Relaxed structures: Fm-3m Au(111) on P6/mmm BaAg5(0001)

4 cells of Au(111) on 1 of BaAg5(0001), with [1-10] along [11-20]; the film is strained by +0.2% and +0.2% in the plane and −0.2% along its normal. The learned potential PET-MAD placed the film on the substrate, for up to three pairs of terminations. DFT then relaxed up to 6 Å on each side of the interface, with the rest of the substrate held and the rest of the film rigid, and the same atoms of each slab alone.

The interface (Ag15Au20Ba3), relaxed in r2SCAN+rVV10:
38
Lattice="5.8249 0 0 -2.9125 5.0446 0 0 0 38.4" pbc="T T F"
Ba 0.002 0.008 7.533
Ag 2.907 1.688 7.723
Ag 0.006 3.373 7.717
Ag 2.923 0 9.998
Ag -1.452 2.526 9.991
Ag 1.461 2.528 9.996
Ba 0 0 12.267
Ag 2.912 1.681 12.267
Ag 0 3.363 12.267
Ag -1.453 2.517 14.543
Ag 1.458 2.517 14.526
Ag 0.002 5.037 14.543
Ag 2.896 1.681 16.776
Ag 0.029 3.336 16.786
Ba 2.919 5.03 17.116
Ag 4.372 2.501 19.043
Ag 0.009 5.033 19.043
Ag 1.472 2.501 19.053
Au 0.007 1.63 21.308
Au 2.924 1.659 21.343
Au -1.473 4.198 21.308
Au 1.49 4.199 21.31
Au 1.433 0.837 23.699
Au 4.346 0.835 23.699
Au -0.026 3.359 23.688
Au 2.888 3.357 23.699
Au 2.857 0.012 26.037
Au 5.77 0.012 26.037
Au 1.401 2.534 26.037
Au 4.314 2.534 26.037
Au -0.055 1.689 28.401
Au 2.857 1.689 28.401
Au -1.511 4.212 28.401
Au 1.401 4.212 28.401
Au 1.403 0.85 30.822
Au 4.315 0.85 30.822
Au -0.054 3.372 30.822
Au 2.859 3.372 30.822

The strained slab of Fm-3m Au(111) alone (Au20), relaxed in r2SCAN+rVV10:
20
Lattice="5.8249 0 0 -2.9125 5.0446 0 0 0 23.04" pbc="T T F"
Au -0.032 1.671 6.807
Au 2.881 1.671 6.807
Au -1.489 4.193 6.807
Au 1.424 4.193 6.807
Au 1.442 0.817 9.186
Au 4.355 0.817 9.186
Au -0.014 3.34 9.186
Au 2.898 3.339 9.186
Au 1.451 2.491 11.528
Au 4.363 2.491 11.528
Au -0.005 5.013 11.528
Au 2.907 5.013 11.528
Au -0.005 1.646 13.892
Au 2.907 1.646 13.892
Au -1.461 4.169 13.892
Au 1.451 4.169 13.892
Au 1.452 0.807 16.312
Au 4.365 0.807 16.312
Au -0.004 3.329 16.312
Au 2.909 3.329 16.312

The interface (Ag15Au20Ba3), relaxed in r2SCAN+rVV10:
38
Lattice="5.8249 0 0 -2.9125 5.0446 0 0 0 38.4" pbc="T T F"
Ag 2.908 0.004 7.515
Ag 1.451 2.524 7.513
Ag 4.365 2.525 7.514
Ba 0.001 0.001 9.611
Ag 2.913 1.686 9.76
Ag 0.004 3.367 9.76
Ag 2.913 0 12.01
Ag -1.456 2.522 12.01
Ag 1.456 2.522 12.01
Ba -2.909 5.044 14.216
Ag 2.908 1.685 14.293
Ag 0.011 3.357 14.293
Ag -1.447 2.517 16.563
Ag 1.464 2.517 16.56
Ag 0.009 5.039 16.562
Ba -2.899 5.033 18.589
Ag 2.924 1.672 18.87
Ag 0.014 3.355 18.876
Au -1.441 2.521 21.171
Au 1.472 2.519 21.17
Au 0.015 5.038 21.172
Au 0.012 0.001 21.564
Au 2.896 1.697 23.624
Au -0.016 1.732 23.728
Au -1.443 4.203 23.741
Au 1.411 4.202 23.727
Au 1.411 0.872 26.053
Au 4.324 0.872 26.053
Au -0.045 3.394 26.053
Au 2.868 3.394 26.053
Au 2.868 0.027 28.417
Au 5.78 0.027 28.417
Au 1.412 2.549 28.417
Au 4.324 2.549 28.417
Au -0.043 1.71 30.838
Au 2.869 1.71 30.838
Au -1.5 4.232 30.838
Au 1.413 4.232 30.838
